Relaxed structures from a DFT study of Mg on Ga's site at the perfect basal screw dislocation in GaN (P63mc)

They can include metastable forms and reference structures, such as a clean host or a free molecule. Learned potentials proposed many of the starting structures, and made any amorphous part.

The defect in the perfect supercell (Ga287MgN288, charge +1), relaxed in r2SCAN:
576
Lattice="16.5425 -15.5511 0 16.5425 15.5511 0 0 0 12.7345" pbc="T T T"
N 18.381 -13.527 0
N 20.23 -10.997 0.001
N 12.865 -8.419 0
N 18.381 -8.422 0
N 23.896 -8.419 0.001
Ga 9.189 -7.781 0.001
Ga 14.703 -7.78 0
Ga 20.218 -7.784 0.001
N 9.19 -5.828 0
N 14.703 -5.826 0
N 20.219 -5.829 0
N 25.734 -5.828 -0.001
Ga 7.35 -5.189 0.001
Ga 12.865 -5.189 0
Ga 18.38 -5.191 -0.001
Ga 23.896 -5.189 -0.001
N 7.352 -3.237 0.002
N 12.866 -3.236 0.001
N 18.38 -3.237 0
N 23.895 -3.236 -0.001
Ga 3.69 -2.586 0.004
Ga 9.189 -2.597 0.003
Ga 14.704 -2.598 0.001
Ga 20.218 -2.599 0
Ga 25.733 -2.597 -0.001
N 3.771 -0.675 0.003
N 9.194 -0.644 0.002
N 14.704 -0.645 0
N 20.218 -0.646 -0.001
Ga 7.352 -0.007 0.002
Ga 12.867 -0.006 0.001
Ga 18.38 -0.007 -0.001
N 7.354 1.947 0.002
N 12.866 1.947 0.001
N 18.38 1.945 0
N 23.894 1.947 -0.001
Ga 3.663 2.59 0.005
Ga 9.19 2.586 0.003
Ga 14.705 2.585 0.001
Ga 20.218 2.584 0
Ga 25.732 2.586 -0.001
N 9.192 4.54 0.001
N 14.704 4.538 0
N 20.218 4.536 0
Ga 7.352 5.179 0.001
Ga 12.866 5.177 0
Ga 18.38 5.176 -0.001
Ga 23.894 5.177 -0.001
N 12.866 7.129 0
N 18.381 7.127 0
N 23.895 7.129 0
Ga 9.191 7.771 0.001
Ga 14.705 7.767 0
Ga 20.217 7.769 0.001
N 14.703 9.716 -0.001
N 20.218 9.72 0.001
N 18.381 12.322 0
Ga 14.708 12.955 -0.001
N 15.621 -13.602 1.592
Ga 17.47 -12.96 1.581
N 11.946 -11.011 1.59
N 17.456 -10.997 1.601
Ga 15.623 -10.37 1.591
Ga 21.139 -10.37 1.592
N 10.108 -8.42 1.592
N 15.62 -8.416 1.592
N 21.14 -8.415 1.595
Ga 11.947 -7.781 1.592
Ga 17.462 -7.784 1.591
Ga 22.977 -7.78 1.593
N 6.435 -5.832 1.593
N 11.946 -5.828 1.592
N 17.461 -5.829 1.592
N 22.977 -5.827 1.591
Ga 10.108 -5.189 1.592
Ga 15.623 -5.19 1.591
Ga 21.138 -5.19 1.591
Ga 26.653 -5.189 1.59
N 4.601 -3.248 1.601
N 10.109 -3.236 1.594
N 15.623 -3.237 1.592
N 21.138 -3.237 1.592
N 26.652 -3.236 1.591
Ga 6.433 -2.595 1.597
Ga 11.947 -2.597 1.594
Ga 17.462 -2.599 1.592
Ga 22.976 -2.598 1.592
Ga 28.491 -2.596 1.591
N 6.456 -0.645 1.606
N 11.949 -0.644 1.593
N 17.461 -0.646 1.592
N 22.975 -0.645 1.59
N 28.487 -0.644 1.588
Ga 4.604 -0.011 1.582
Ga 10.11 -0.005 1.594
Ga 15.623 -0.007 1.592
Ga 21.137 -0.007 1.591
Ga 26.651 -0.005 1.588
Ga 32.172 -0.01 1.595
N 4.6 1.949 1.595
N 10.11 1.948 1.594
N 15.623 1.946 1.593
N 21.137 1.946 1.592
N 26.651 1.948 1.59
Ga 6.432 2.586 1.595
Ga 11.948 2.586 1.594
Ga 17.462 2.584 1.592
Ga 22.975 2.585 1.591
Ga 28.491 2.587 1.59
N 6.437 4.541 1.594
N 11.948 4.539 1.592
N 17.461 4.536 1.592
N 22.975 4.538 1.591
Ga 10.11 5.179 1.592
Ga 15.624 5.176 1.591
Ga 21.137 5.176 1.591
Ga 26.651 5.178 1.59
N 10.11 7.131 1.592
N 15.624 7.128 1.592
N 21.138 7.128 1.592
Ga 11.949 7.77 1.592
Ga 17.463 7.769 1.591
Ga 22.975 7.768 1.593
N 11.948 9.722 1.591
N 17.462 9.72 1.591
Ga 15.623 10.358 1.589
Ga 21.137 10.358 1.594
N 15.616 12.303 1.591
Ga 17.457 12.964 1.605
N 0.873 -0.676 1.671
N 18.381 -13.602 3.186
Ga 14.707 -12.965 3.181
N 14.702 -11.01 3.184
N 20.22 -11.01 3.185
Ga 12.866 -10.373 3.182
Ga 18.38 -10.37 3.183
N 12.865 -8.419 3.184
N 18.382 -8.415 3.186
N 23.896 -8.419 3.185
Ga 9.189 -7.781 3.184
Ga 14.704 -7.78 3.184
Ga 20.22 -7.779 3.185
N 9.19 -5.829 3.184
N 14.703 -5.827 3.184
N 20.219 -5.826 3.184
N 25.734 -5.827 3.183
Ga 7.351 -5.19 3.184
Ga 12.865 -5.189 3.183
Ga 18.38 -5.19 3.183
Ga 23.895 -5.189 3.183
N 7.355 -3.238 3.188
N 12.866 -3.236 3.185
N 18.38 -3.237 3.184
N 23.895 -3.236 3.183
N 29.407 -3.237 3.183
Ga 3.676 -2.597 3.185
Ga 9.191 -2.597 3.187
Ga 14.704 -2.598 3.185
Ga 20.218 -2.599 3.184
Ga 25.733 -2.597 3.183
N 3.679 -0.645 3.186
N 9.198 -0.645 3.189
N 14.705 -0.645 3.184
N 20.218 -0.646 3.183
N 25.731 -0.644 3.181
N 31.229 -0.644 3.19
Ga 1.829 -0.01 3.179
Ga 7.36 -0.003 3.19
Ga 12.867 -0.006 3.184
Ga 18.38 -0.007 3.183
Ga 23.893 -0.006 3.181
Ga 29.402 -0.003 3.181
N 7.356 1.95 3.188
N 12.867 1.947 3.185
N 18.38 1.946 3.184
N 23.894 1.947 3.183
N 29.406 1.949 3.182
Ga 3.676 2.584 3.183
Ga 9.192 2.588 3.187
Ga 14.705 2.585 3.185
Ga 20.218 2.585 3.184
Ga 25.732 2.587 3.183
N 9.193 4.541 3.185
N 14.704 4.538 3.184
N 20.218 4.537 3.183
N 25.732 4.539 3.182
Ga 7.353 5.179 3.184
Ga 12.867 5.178 3.184
Ga 18.38 5.176 3.183
Ga 23.894 5.177 3.183
N 12.867 7.13 3.184
N 18.38 7.128 3.184
N 23.895 7.13 3.184
Ga 9.191 7.771 3.185
Ga 14.706 7.768 3.184
Ga 20.219 7.766 3.185
N 14.704 9.72 3.184
N 20.22 9.715 3.186
Ga 12.868 10.362 3.182
Ga 18.382 10.358 3.183
N 18.385 12.303 3.191
Ga 14.705 12.956 3.182
N 15.623 -13.604 4.774
Ga 17.464 -12.964 4.774
N 11.946 -11.011 4.774
N 17.461 -11.01 4.777
Ga 15.623 -10.373 4.773
Ga 21.137 -10.373 4.775
N 10.108 -8.42 4.776
N 15.623 -8.419 4.775
N 21.139 -8.419 4.777
Ga 11.947 -7.781 4.776
Ga 17.462 -7.78 4.776
Ga 22.976 -7.781 4.777
N 6.433 -5.83 4.776
N 11.947 -5.828 4.776
N 17.461 -5.827 4.776
N 22.976 -5.827 4.775
Ga 10.108 -5.189 4.776
Ga 15.623 -5.189 4.775
Ga 21.138 -5.189 4.775
Ga 26.653 -5.189 4.774
N 4.597 -3.238 4.779
N 10.11 -3.236 4.778
N 15.623 -3.236 4.776
N 21.138 -3.236 4.775
N 26.651 -3.236 4.774
Ga 6.434 -2.597 4.778
Ga 11.948 -2.598 4.777
Ga 17.462 -2.598 4.776
Ga 22.975 -2.597 4.775
Ga 28.49 -2.597 4.775
N 0.919 -0.645 4.79
N 6.437 -0.644 4.779
N 11.95 -0.645 4.778
N 17.461 -0.645 4.775
N 22.974 -0.645 4.774
N 28.483 -0.644 4.774
Ga 4.595 -0.005 4.773
Ga 10.113 -0.004 4.778
Ga 15.624 -0.006 4.775
Ga 21.136 -0.007 4.774
Ga 26.648 -0.005 4.773
Ga 32.167 -0.007 4.77
N 4.597 1.949 4.778
N 10.111 1.948 4.779
N 15.623 1.946 4.776
N 21.137 1.946 4.775
N 26.65 1.948 4.774
Ga 6.434 2.588 4.778
Ga 11.949 2.587 4.778
Ga 17.462 2.585 4.776
Ga 22.975 2.586 4.775
Ga 28.489 2.588 4.775
N 6.434 4.541 4.777
N 11.948 4.539 4.776
N 17.461 4.537 4.775
N 22.975 4.538 4.775
Ga 10.11 5.179 4.776
Ga 15.624 5.176 4.775
Ga 21.137 5.176 4.775
Ga 26.651 5.179 4.774
N 10.111 7.132 4.776
N 15.623 7.129 4.776
N 21.138 7.128 4.777
Ga 11.949 7.77 4.776
Ga 17.462 7.768 4.776
Ga 22.975 7.769 4.776
N 11.948 9.723 4.774
N 17.461 9.718 4.776
Ga 15.625 10.362 4.773
Ga 21.137 10.361 4.775
N 15.624 12.314 4.774
Ga 17.465 12.956 4.776
N 18.382 -13.6 6.367
Ga 14.706 -12.965 6.367
N 14.703 -11.011 6.366
N 20.22 -11.01 6.368
Ga 12.866 -10.372 6.365
Ga 18.38 -10.373 6.367
N 12.866 -8.419 6.367
N 18.381 -8.418 6.367
N 23.896 -8.419 6.368
Ga 9.189 -7.781 6.368
Ga 14.704 -7.781 6.367
Ga 20.219 -7.781 6.368
N 9.19 -5.828 6.368
N 14.704 -5.828 6.367
N 20.219 -5.827 6.367
N 25.733 -5.828 6.366
Ga 7.351 -5.189 6.368
Ga 12.866 -5.189 6.367
Ga 18.38 -5.189 6.367
Ga 23.895 -5.189 6.366
N 7.353 -3.237 6.37
N 12.866 -3.236 6.369
N 18.381 -3.236 6.367
N 23.894 -3.236 6.367
N 29.409 -3.236 6.366
Ga 3.676 -2.596 6.37
Ga 9.19 -2.597 6.37
Ga 14.705 -2.598 6.369
Ga 20.219 -2.598 6.368
Ga 25.732 -2.597 6.367
N 3.68 -0.644 6.369
N 9.192 -0.644 6.369
N 14.706 -0.645 6.368
N 20.218 -0.645 6.367
N 25.728 -0.645 6.364
N 31.243 -0.644 6.363
Ga 1.841 -0.002 6.366
Ga 7.352 -0.004 6.369
Ga 12.868 -0.005 6.368
Ga 18.38 -0.007 6.367
Ga 23.892 -0.006 6.365
Ga 29.407 -0.005 6.363
N 7.354 1.949 6.37
N 12.867 1.947 6.369
N 18.38 1.946 6.367
N 23.893 1.947 6.366
N 29.408 1.948 6.365
Ga 3.677 2.588 6.37
Ga 9.191 2.588 6.37
Ga 14.705 2.585 6.369
Ga 20.218 2.585 6.367
Ga 25.731 2.587 6.366
N 9.191 4.54 6.368
N 14.705 4.538 6.367
N 20.218 4.537 6.367
N 25.731 4.54 6.366
Ga 7.352 5.179 6.368
Ga 12.867 5.178 6.367
Ga 18.38 5.176 6.367
Ga 23.893 5.178 6.366
N 12.867 7.131 6.367
N 18.381 7.128 6.368
N 23.894 7.13 6.368
Ga 9.191 7.771 6.368
Ga 14.706 7.77 6.368
Ga 20.219 7.768 6.368
N 14.705 9.723 6.366
N 20.219 9.72 6.368
Ga 12.868 10.363 6.366
Ga 18.38 10.361 6.367
N 18.382 12.312 6.368
Ga 14.707 12.955 6.367
N 0.919 -0.644 7.942
N 15.623 -13.604 7.957
Ga 17.462 -12.964 7.963
N 11.945 -11.01 7.956
N 17.461 -11.01 7.957
Ga 15.623 -10.373 7.957
Ga 21.137 -10.373 7.96
N 10.108 -8.419 7.959
N 15.623 -8.419 7.958
N 21.139 -8.419 7.959
Ga 11.947 -7.781 7.959
Ga 17.462 -7.78 7.959
Ga 22.976 -7.781 7.96
N 6.433 -5.829 7.96
N 11.946 -5.828 7.959
N 17.461 -5.827 7.958
N 22.976 -5.827 7.959
Ga 10.108 -5.189 7.959
Ga 15.623 -5.189 7.958
Ga 21.138 -5.189 7.958
Ga 26.652 -5.189 7.958
N 4.596 -3.237 7.96
N 10.11 -3.236 7.961
N 15.623 -3.236 7.96
N 21.138 -3.236 7.959
N 26.651 -3.236 7.957
Ga 6.433 -2.596 7.962
Ga 11.948 -2.598 7.961
Ga 17.462 -2.598 7.96
Ga 22.976 -2.598 7.959
Ga 28.49 -2.596 7.958
N 6.436 -0.644 7.96
N 11.949 -0.645 7.96
N 17.461 -0.645 7.959
N 22.974 -0.645 7.958
N 28.481 -0.644 7.952
Ga 4.594 -0.005 7.963
Ga 10.112 -0.004 7.958
Ga 15.624 -0.006 7.959
Ga 21.136 -0.007 7.958
Ga 26.647 -0.005 7.955
Ga 32.166 -0.008 7.956
N 4.596 1.949 7.961
N 10.111 1.948 7.961
N 15.624 1.946 7.96
N 21.137 1.946 7.959
N 26.65 1.948 7.957
Ga 6.433 2.588 7.963
Ga 11.949 2.587 7.961
Ga 17.462 2.585 7.96
Ga 22.975 2.586 7.959
Ga 28.489 2.588 7.957
N 6.434 4.541 7.96
N 11.948 4.539 7.959
N 17.461 4.537 7.959
N 22.975 4.538 7.958
Ga 10.11 5.179 7.959
Ga 15.624 5.176 7.959
Ga 21.137 5.176 7.958
Ga 26.65 5.179 7.957
N 10.11 7.132 7.959
N 15.623 7.128 7.959
N 21.138 7.128 7.959
Ga 11.949 7.77 7.96
Ga 17.462 7.768 7.96
Ga 22.975 7.769 7.96
N 11.948 9.723 7.957
N 17.461 9.718 7.958
Ga 15.625 10.362 7.958
Ga 21.136 10.362 7.96
N 15.624 12.314 7.958
Ga 17.464 12.957 7.961
N 18.38 -13.602 9.548
N 14.701 -11.01 9.548
Ga 12.865 -10.373 9.548
Ga 18.379 -10.37 9.549
N 18.382 -8.415 9.549
Ga 23.895 -5.189 9.55
N 29.406 -3.238 9.548
N 9.196 -0.644 9.55
N 25.731 -0.644 9.549
N 31.225 -0.644 9.536
Ga 7.358 -0.003 9.548
Ga 23.893 -0.006 9.549
Ga 29.401 -0.004 9.543
N 29.405 1.95 9.547
N 25.732 4.539 9.55
Ga 23.894 5.177 9.55
N 14.704 9.719 9.548
Ga 12.867 10.362 9.549
Ga 18.381 10.359 9.55
N 18.384 12.303 9.545
Ga 14.705 -12.965 9.552
N 20.219 -11.01 9.552
N 12.865 -8.419 9.55
N 23.896 -8.419 9.551
Ga 9.189 -7.781 9.552
Ga 14.704 -7.78 9.551
Ga 20.219 -7.779 9.551
N 9.19 -5.828 9.551
N 14.703 -5.827 9.55
N 20.219 -5.826 9.55
N 25.734 -5.828 9.55
Ga 7.35 -5.19 9.551
Ga 12.865 -5.189 9.551
Ga 18.38 -5.19 9.551
N 7.354 -3.238 9.552
N 12.866 -3.236 9.552
N 18.38 -3.237 9.551
N 23.895 -3.236 9.55
Ga 3.674 -2.596 9.556
Ga 9.191 -2.597 9.553
Ga 14.704 -2.598 9.552
Ga 20.218 -2.599 9.551
Ga 25.733 -2.597 9.55
N 3.677 -0.644 9.551
N 14.704 -0.645 9.551
N 20.218 -0.646 9.55
Ga 1.824 -0.011 9.552
Ga 12.867 -0.006 9.551
Ga 18.38 -0.007 9.551
N 7.355 1.95 9.552
N 12.866 1.947 9.552
N 18.381 1.946 9.551
N 23.894 1.947 9.55
Ga 3.674 2.584 9.558
Ga 9.191 2.588 9.553
Ga 14.705 2.585 9.552
Ga 20.218 2.585 9.551
Ga 25.732 2.587 9.55
N 9.192 4.54 9.551
N 14.704 4.538 9.551
N 20.218 4.537 9.551
Ga 7.353 5.179 9.551
Ga 12.867 5.178 9.551
Ga 18.38 5.176 9.551
N 12.866 7.13 9.551
N 18.38 7.128 9.551
N 23.894 7.13 9.551
Ga 9.191 7.771 9.552
Ga 14.705 7.768 9.551
Ga 20.218 7.766 9.552
N 20.219 9.716 9.55
Ga 14.704 12.957 9.552
N 15.62 -13.603 11.138
N 11.946 -11.011 11.141
N 17.456 -10.997 11.134
Ga 15.622 -10.37 11.139
Ga 21.139 -10.37 11.143
N 10.108 -8.42 11.143
N 15.62 -8.416 11.142
N 21.14 -8.416 11.141
Ga 11.947 -7.781 11.143
Ga 17.462 -7.784 11.144
Ga 22.977 -7.78 11.144
N 6.434 -5.832 11.143
N 11.946 -5.828 11.143
N 17.461 -5.829 11.143
N 22.977 -5.827 11.142
Ga 10.108 -5.189 11.143
Ga 15.623 -5.19 11.142
Ga 21.138 -5.19 11.143
Ga 26.653 -5.189 11.141
N 4.6 -3.248 11.138
N 10.109 -3.236 11.144
N 15.623 -3.237 11.143
N 21.138 -3.237 11.143
N 26.651 -3.236 11.141
Ga 6.432 -2.595 11.145
Ga 11.947 -2.597 11.145
Ga 17.462 -2.599 11.143
Ga 22.976 -2.598 11.143
Ga 28.491 -2.597 11.141
N 0.873 -0.675 11.066
N 6.452 -0.644 11.135
N 11.948 -0.645 11.144
N 17.461 -0.646 11.143
N 22.975 -0.645 11.141
N 28.486 -0.644 11.139
Ga 10.11 -0.005 11.143
Ga 15.623 -0.007 11.143
Ga 21.137 -0.007 11.142
Ga 26.65 -0.005 11.14
Ga 32.172 -0.012 11.125
N 4.599 1.949 11.144
N 10.11 1.948 11.145
N 15.623 1.946 11.143
N 21.137 1.946 11.142
N 26.651 1.948 11.141
Ga 6.431 2.586 11.147
Ga 11.948 2.586 11.145
Ga 17.462 2.584 11.143
Ga 22.975 2.585 11.142
Ga 28.49 2.587 11.142
N 6.436 4.541 11.143
N 11.948 4.538 11.143
N 17.461 4.536 11.143
N 22.975 4.538 11.142
Ga 10.11 5.179 11.143
Ga 15.624 5.176 11.142
Ga 21.137 5.176 11.142
Ga 26.651 5.178 11.141
N 10.11 7.131 11.143
N 15.624 7.128 11.142
N 21.137 7.128 11.144
Ga 11.948 7.77 11.143
Ga 17.462 7.769 11.144
Ga 22.975 7.768 11.144
N 11.948 9.722 11.141
N 17.462 9.72 11.143
Ga 15.623 10.359 11.141
Ga 21.136 10.358 11.142
N 15.615 12.303 11.141
Ga 17.455 12.967 11.133
Ga 17.469 -12.961 11.158
Ga 4.6 -0.01 11.152
Ga 14.709 -12.968 12.733
N 14.704 -11.011 12.733
Ga 12.867 -10.373 12.732
Ga 18.381 -10.384 12.733
N 29.407 -3.237 12.733
N 25.731 -0.644 12.732
N 31.244 -0.645 12.731
Mg 1.839 -0.019 12.729
Ga 23.893 -0.006 12.732
Ga 29.412 -0.006 12.729
N 29.408 1.948 12.732
N 25.732 4.539 12.733
Ga 12.868 10.362 12.732
Ga 18.38 10.373 12.733
